Relaxed structures: R-3c Al2O3(0001) on Pa-3 RuTe2(111)

4 cells of Al2O3(0001) on 1 of RuTe2(111), with [11-20] along [10-1]; the film is strained by −4.5% and −4.5% in the plane and +2.3% along its normal. The learned potential PET-MAD placed the film on the substrate, for up to three pairs of terminations. DFT then relaxed up to 6 Å on each side of the interface, with the rest of the substrate held and the rest of the film rigid, and the same atoms of each slab alone.

The strained slab of R-3c Al2O3(0001) alone (64 Al and 96 O atoms), relaxed in r2SCAN+rVV10:
160
Lattice="9.0749 0 0 -4.5375 7.8591 0 0 0 30.24" pbc="T T F"
Al 2.271 1.306 7.096
Al 6.808 1.306 7.096
Al 0.002 5.235 7.096
Al 4.539 5.235 7.096
O -0.634 1.341 7.374
O 3.904 1.341 7.374
O 1.424 2.702 7.374
O 5.961 2.702 7.374
O -0.784 3.804 7.374
O 3.753 3.803 7.374
O -2.902 5.27 7.374
O 1.635 5.27 7.374
O -0.845 6.632 7.374
O 3.693 6.632 7.374
O -3.053 7.733 7.374
O 1.484 7.733 7.374
Al -2.267 3.925 8.333
Al 2.271 3.925 8.333
Al -4.535 7.855 8.333
Al 0.002 7.855 8.333
Al 0.002 2.616 8.563
Al 4.539 2.615 8.563
Al -2.267 6.545 8.563
Al 2.271 6.545 8.563
O 0.707 1.232 9.587
O 5.245 1.232 9.587
O -1.549 2.697 9.586
O 2.988 2.697 9.586
O 0.848 3.918 9.587
O 5.385 3.918 9.587
O -1.561 5.161 9.587
O 2.976 5.161 9.587
O -3.818 6.626 9.587
O 0.72 6.626 9.587
O -1.421 7.848 9.587
O 3.117 7.848 9.587
Al 2.271 1.306 10.496
Al 6.808 1.306 10.496
Al 0.002 5.235 10.496
Al 4.54 5.235 10.496
Al -2.267 3.925 10.912
Al 2.271 3.925 10.912
Al -4.535 7.855 10.912
Al 0.002 7.855 10.912
O 1.57 0.089 11.806
O 6.107 0.089 11.806
O 3.675 1.307 11.807
O 8.212 1.307 11.807
O 1.569 2.522 11.807
O 6.106 2.522 11.807
O -0.699 4.018 11.806
O 3.838 4.018 11.806
O 1.406 5.236 11.807
O 5.944 5.236 11.807
O -0.7 6.451 11.807
O 3.837 6.451 11.807
Al 0.002 2.615 12.7
Al 4.54 2.615 12.7
Al -2.266 6.545 12.7
Al 2.271 6.545 12.7
Al 2.271 1.305 13.123
Al 6.808 1.305 13.123
Al 0.002 5.235 13.123
Al 4.54 5.235 13.123
O 0.706 1.4 14.017
O 5.244 1.4 14.017
O -1.403 2.614 14.017
O 3.135 2.614 14.017
O 0.704 3.832 14.015
O 5.242 3.832 14.015
O -1.563 5.33 14.017
O 2.975 5.33 14.017
O -3.671 6.544 14.017
O 0.866 6.544 14.017
O -1.565 7.761 14.015
O 2.973 7.761 14.015
Al -2.267 3.926 14.908
Al 2.271 3.926 14.908
Al -4.535 7.855 14.908
Al 0.002 7.855 14.908
Al 0.002 2.616 15.333
Al 4.54 2.616 15.333
Al -2.266 6.545 15.333
Al 2.271 6.545 15.333
O -0.7 1.212 16.225
O 3.837 1.212 16.225
O 1.57 2.708 16.225
O 6.107 2.708 16.225
O -0.863 3.927 16.225
O 3.675 3.927 16.225
O -2.969 5.141 16.225
O 1.569 5.141 16.225
O -0.699 6.638 16.225
O 3.838 6.638 16.225
O -3.131 7.856 16.225
O 1.406 7.856 16.225
Al 2.271 1.305 17.118
Al 6.809 1.305 17.118
Al 0.003 5.235 17.118
Al 4.54 5.235 17.118
Al -2.266 3.925 17.541
Al 2.271 3.925 17.541
Al -4.535 7.854 17.541
Al 0.002 7.854 17.541
O 2.975 0.09 18.435
O 7.512 0.09 18.435
O 0.866 1.304 18.435
O 5.403 1.304 18.435
O 2.973 2.522 18.433
O 7.51 2.522 18.433
O 0.706 4.02 18.435
O 5.244 4.02 18.435
O -1.403 5.234 18.435
O 3.135 5.234 18.435
O 0.704 6.451 18.433
O 5.242 6.451 18.433
Al 0.002 2.616 19.331
Al 4.54 2.616 19.331
Al -2.267 6.545 19.331
Al 2.271 6.545 19.331
Al 2.271 1.306 19.744
Al 6.808 1.306 19.744
Al 0.002 5.236 19.744
Al 4.54 5.236 19.744
O 1.426 2.624 20.65
O 5.964 2.624 20.65
O -0.843 6.554 20.65
O 3.695 6.554 20.65
O -0.703 1.379 20.651
O 3.835 1.379 20.651
O -0.716 3.846 20.651
O 3.821 3.846 20.651
O -2.971 5.309 20.651
O 1.566 5.309 20.651
O -2.985 7.776 20.651
O 1.553 7.776 20.651
Al -2.266 3.926 21.676
Al 2.271 3.926 21.676
Al -4.535 7.855 21.676
Al 0.002 7.855 21.676
Al 0.002 2.616 21.904
Al 4.54 2.616 21.904
Al -2.267 6.545 21.904
Al 2.271 6.545 21.904
O 0.638 1.27 22.864
O 5.176 1.27 22.864
O -1.483 2.738 22.863
O 3.054 2.738 22.863
O 0.85 3.841 22.863
O 5.387 3.841 22.863
O -1.631 5.199 22.864
O 2.907 5.199 22.864
O -3.752 6.667 22.863
O 0.786 6.667 22.863
O -1.419 7.77 22.863
O 3.119 7.77 22.863
Al 2.27 1.306 23.158
Al 6.808 1.306 23.158
Al 0.002 5.235 23.158
Al 4.539 5.235 23.158

The interface (64 Al, 96 O, 24 Ru and 48 Te atoms), relaxed in r2SCAN+rVV10:
232
Lattice="9.0749 0 0 -4.5375 7.8591 0 0 0 53.76" pbc="T T F"
Te 5.974 0.537 6.647
Te 3.188 0.649 7.079
Te 3.909 4.908 7.278
Te -0.008 5.193 8.05
Ru 4.409 2.576 8.539
Ru 2.209 6.644 8.517
Ru -2.262 6.506 8.576
Ru 0.085 2.693 8.702
Te 0.005 0.081 8.879
Te 5.65 0.698 9.943
Te 2.282 2.634 9.924
Te 5.649 4.543 9.876
Te 2.275 5.318 10.828
Te -1.184 7.161 10.818
Te -1.097 3.257 10.874
Te 4.536 7.851 11.759
Ru 2.269 1.31 12.226
Ru 6.806 1.31 12.226
Ru 0 5.239 12.226
Ru 4.537 5.239 12.226
Te 4.537 2.62 12.668
Te 1.151 3.284 13.608
Te -2.269 5.22 13.608
Te 1.118 7.214 13.608
Te 2.269 0.019 14.548
Te 7.924 1.955 14.548
Te 3.42 5.885 14.548
Te 4.537 2.62 15.488
Ru 0 0 15.931
Ru 4.537 0 15.931
Ru -2.269 3.93 15.931
Ru 2.269 3.93 15.931
Te 0 5.239 16.373
Te 1.118 1.974 17.313
Te -3.386 5.904 17.313
Te 2.269 7.84 17.313
Te 3.42 0.645 18.253
Te 6.806 2.639 18.253
Te 3.386 4.575 18.253
Te 0 5.239 19.193
Ru 0 2.62 19.635
Ru 4.537 2.62 19.635
Ru -2.269 6.549 19.635
Ru 2.269 6.549 19.635
Te 0 0 20.078
Te 5.688 0.665 21.018
Te 2.269 2.6 21.018
Te 5.655 4.594 21.018
Te -1.118 3.265 21.958
Te 2.269 5.259 21.958
Te -1.151 7.195 21.958
Te 0 0 22.898
Ru 6.804 1.311 23.349
Ru 4.538 5.239 23.35
Ru 2.268 1.312 23.351
Ru 0.001 5.241 23.359
Te 4.538 2.621 23.791
Te 1.169 3.305 24.739
Te -2.26 5.196 24.739
Te 1.091 7.222 24.737
Te 2.282 0.007 25.659
Te 7.926 1.977 25.654
Te 3.406 5.878 25.656
Te 4.534 2.619 26.628
Ru 9.067 0.003 27.039
Ru 2.253 3.918 26.971
Ru -2.275 3.953 26.968
Ru 0.024 7.853 26.971
Te -0.009 5.24 27.726
Te 6.766 0.327 28.275
Te 1.409 1.848 28.274
Te 5.38 5.693 28.272
Al -0.03 5.247 30.713
Al 2.255 1.299 30.81
Al 6.782 1.338 30.817
Al 4.484 5.241 30.813
O -0.673 1.29 31.235
O 3.871 1.275 31.227
O 5.995 2.752 31.226
O -0.863 3.875 31.221
O 3.654 3.853 31.227
O 1.573 5.211 31.222
O -0.804 6.652 31.222
O 3.717 6.669 31.233
O -3.137 7.782 31.234
O 1.466 2.718 31.256
O -2.969 5.214 31.259
O 1.408 7.804 31.256
Al -0.036 2.637 32.191
Al 4.506 2.627 32.183
Al 2.232 6.547 32.191
Al -2.289 6.557 32.191
Al 4.505 0.002 32.417
Al 9.045 0.008 32.413
Al 2.235 3.941 32.417
Al 6.781 3.939 32.417
O 0.67 1.392 33.445
O 5.209 1.392 33.442
O -1.452 2.641 33.442
O 3.086 2.64 33.442
O 0.69 3.853 33.447
O 5.227 3.853 33.442
O -1.598 5.322 33.447
O 2.939 5.32 33.442
O -3.72 6.57 33.446
O 0.819 6.57 33.448
O -1.577 7.783 33.442
O 2.959 7.783 33.444
Al 2.239 1.319 34.343
Al 6.775 1.318 34.343
Al -0.03 5.248 34.342
Al 4.508 5.247 34.343
Al -0.029 2.628 34.77
Al 4.507 2.628 34.767
Al -2.299 6.557 34.77
Al 2.238 6.558 34.77
O 1.536 0.102 35.661
O 6.074 0.102 35.661
O 3.642 1.317 35.66
O 8.18 1.317 35.66
O 1.537 2.535 35.66
O 6.075 2.535 35.66
O -0.732 4.032 35.661
O 3.805 4.032 35.661
O 1.374 5.247 35.66
O 5.911 5.247 35.66
O -0.732 6.465 35.66
O 3.806 6.465 35.66
Al 4.507 0.009 36.554
Al 9.045 0.009 36.554
Al 2.239 3.938 36.554
Al 6.776 3.938 36.554
Al 2.239 1.319 36.976
Al 6.776 1.319 36.976
Al -0.03 5.248 36.976
Al 4.507 5.248 36.976
O 3.102 0.009 37.871
O 7.64 0.009 37.871
O 0.673 1.224 37.871
O 5.211 1.224 37.871
O 2.94 2.722 37.869
O 7.478 2.722 37.869
O 0.833 3.939 37.871
O 5.371 3.939 37.871
O -1.595 5.153 37.871
O 2.942 5.153 37.871
O 0.672 6.651 37.869
O 5.209 6.651 37.869
Al -0.03 2.628 38.762
Al 4.507 2.628 38.762
Al -2.299 6.557 38.762
Al 2.238 6.557 38.762
Al 4.507 0.008 39.187
Al 9.045 0.008 39.187
Al 2.238 3.938 39.187
Al 6.776 3.938 39.187
O -0.733 1.412 40.079
O 3.805 1.412 40.079
O 1.374 2.627 40.079
O 5.911 2.627 40.079
O -0.732 3.845 40.078
O 3.806 3.845 40.078
O -3.001 5.342 40.079
O 1.536 5.342 40.079
O -0.895 6.556 40.079
O 3.642 6.556 40.079
O -3 7.775 40.078
O 1.537 7.775 40.078
Al 2.239 1.318 40.972
Al 6.776 1.318 40.972
Al -0.03 5.248 40.972
Al 4.507 5.248 40.972
Al -0.03 2.628 41.395
Al 4.507 2.628 41.395
Al -2.299 6.558 41.395
Al 2.239 6.558 41.395
O 2.94 0.102 42.287
O 7.478 0.102 42.287
O 0.833 1.319 42.289
O 5.371 1.319 42.289
O 2.942 2.533 42.289
O 7.48 2.533 42.289
O 0.672 4.032 42.287
O 5.209 4.032 42.287
O -1.435 5.249 42.289
O 3.102 5.249 42.289
O 0.674 6.463 42.289
O 5.211 6.463 42.289
Al 4.507 0.008 43.185
Al 9.044 0.008 43.185
Al 2.238 3.938 43.185
Al 6.776 3.938 43.185
Al 2.238 1.317 43.598
Al 6.776 1.317 43.598
Al -0.03 5.247 43.598
Al 4.507 5.247 43.598
O 1.394 -0.001 44.504
O 5.931 -0.001 44.504
O 3.802 1.244 44.505
O 8.34 1.244 44.505
O 1.52 2.707 44.505
O 6.058 2.707 44.505
O -0.875 3.929 44.504
O 3.662 3.929 44.504
O 1.533 5.174 44.505
O 6.071 5.174 44.505
O -0.749 6.637 44.505
O 3.789 6.637 44.505
Al -0.03 2.628 45.53
Al 4.507 2.628 45.53
Al -2.299 6.557 45.53
Al 2.239 6.557 45.53
Al 4.507 0.008 45.758
Al 9.044 0.008 45.758
Al 2.238 3.937 45.758
Al 6.776 3.937 45.758
O 0.606 1.354 46.718
O 5.143 1.354 46.718
O -1.451 2.713 46.717
O 3.086 2.713 46.717
O 0.753 3.816 46.717
O 5.29 3.816 46.717
O -1.663 5.284 46.718
O 2.874 5.284 46.718
O -3.72 6.642 46.717
O 0.818 6.642 46.717
O -1.516 7.745 46.717
O 3.022 7.745 46.717
Al 2.238 1.318 47.012
Al 6.775 1.318 47.012
Al -0.031 5.248 47.012
Al 4.506 5.248 47.012
